Relaxed structures: Cu3In

Films of Cu3In with (100) faces were cut to different thicknesses. Each has the bulk's composition, and bare surfaces. The in-plane lattice was held at the bulk's, and all atoms relaxed.

Cu3In (I4/mmm), relaxed in r2SCAN:
{"group": "I4/mmm", "cell": {"a": 3.884, "c": 7.327}, "sites": [["Cu", "2a", 0, 0, 0], ["Cu", "4d", 0, 0.5, 0.25], ["In", "2b", 0, 0, 0.5]]}

The (100) surface of Cu3In (I4/mmm), 3.8 Å film, relaxed in r2SCAN:
8
Lattice="7.3278 0 0 0 3.8841 0 0 0 14.9106" pbc="T T F"
In 0 1.942 5.993
Cu 2.135 0 6.724
Cu 5.192 0 6.724
Cu 3.664 1.942 6.92
Cu 0 0 7.991
Cu 1.528 1.942 8.187
Cu 5.799 1.942 8.187
In 3.664 0 8.917

The (100) surface of Cu3In (I4/mmm), 3.8 Å film, relaxed in PBEsol:
8
Lattice="7.4554 0 0 0 3.8209 0 0 0 14.9106" pbc="T T F"
In 0 1.91 6.03
Cu 2.134 0 6.718
Cu 5.322 0 6.718
Cu 3.728 1.91 6.884
Cu 0 0 8.026
Cu 1.594 1.91 8.193
Cu 5.861 1.91 8.193
In 3.728 0 8.881

The (100) surface of Cu3In (I4/mmm), 5.7 Å film, relaxed in r2SCAN:
12
Lattice="7.3278 0 0 0 3.8841 0 0 0 16.8211" pbc="T T F"
In 0 1.942 6.24
Cu 1.818 0 6.62
Cu 5.509 0 6.62
Cu 3.664 1.942 6.632
Cu 0 0 8.411
In 3.664 0 8.411
Cu 1.712 1.942 8.411
Cu 5.616 1.942 8.411
Cu 1.818 0 10.201
Cu 5.509 0 10.201
Cu 3.664 1.942 10.189
In 0 1.942 10.581

The (100) surface of Cu3In (I4/mmm), 5.7 Å film, relaxed in PBEsol:
12
Lattice="7.4554 0 0 0 3.8209 0 0 0 16.8211" pbc="T T F"
In 0 1.91 6.259
Cu 3.728 1.91 6.628
Cu 1.848 0 6.652
Cu 5.608 0 6.652
Cu 0 0 8.411
In 3.728 0 8.411
Cu 1.756 1.91 8.411
Cu 5.699 1.91 8.411
Cu 1.848 0 10.169
Cu 5.608 0 10.169
Cu 3.728 1.91 10.193
In 0 1.91 10.562

The (100) surface of Cu3In (I4/mmm), 7.6 Å film, relaxed in r2SCAN:
16
Lattice="7.3278 0 0 0 3.8841 0 0 0 18.7317" pbc="T T F"
In 0 1.942 6.183
Cu 1.811 0 6.608
Cu 5.516 0 6.608
Cu 3.664 1.942 6.625
Cu 1.767 1.942 8.324
Cu 5.561 1.942 8.324
Cu 0 0 8.406
In 3.664 0 8.448
In 0 1.942 10.284
Cu 3.664 1.942 10.325
Cu 1.897 0 10.408
Cu 5.431 0 10.408
Cu 0 0 12.107
Cu 1.853 1.942 12.124
Cu 5.475 1.942 12.124
In 3.664 0 12.549

The (100) surface of Cu3In (I4/mmm), 7.6 Å film, relaxed in PBEsol:
16
Lattice="7.4554 0 0 0 3.8209 0 0 0 18.7317" pbc="T T F"
In 0 1.91 6.262
Cu 3.728 1.91 6.646
Cu 1.858 0 6.655
Cu 5.597 0 6.655
Cu 0 0 8.398
Cu 1.816 1.91 8.367
Cu 5.639 1.91 8.367
In 3.728 0 8.463
In 0 1.91 10.269
Cu 3.728 1.91 10.333
Cu 1.912 0 10.365
Cu 5.544 0 10.365
Cu 0 0 12.085
Cu 1.87 1.91 12.077
Cu 5.586 1.91 12.077
In 3.728 0 12.47
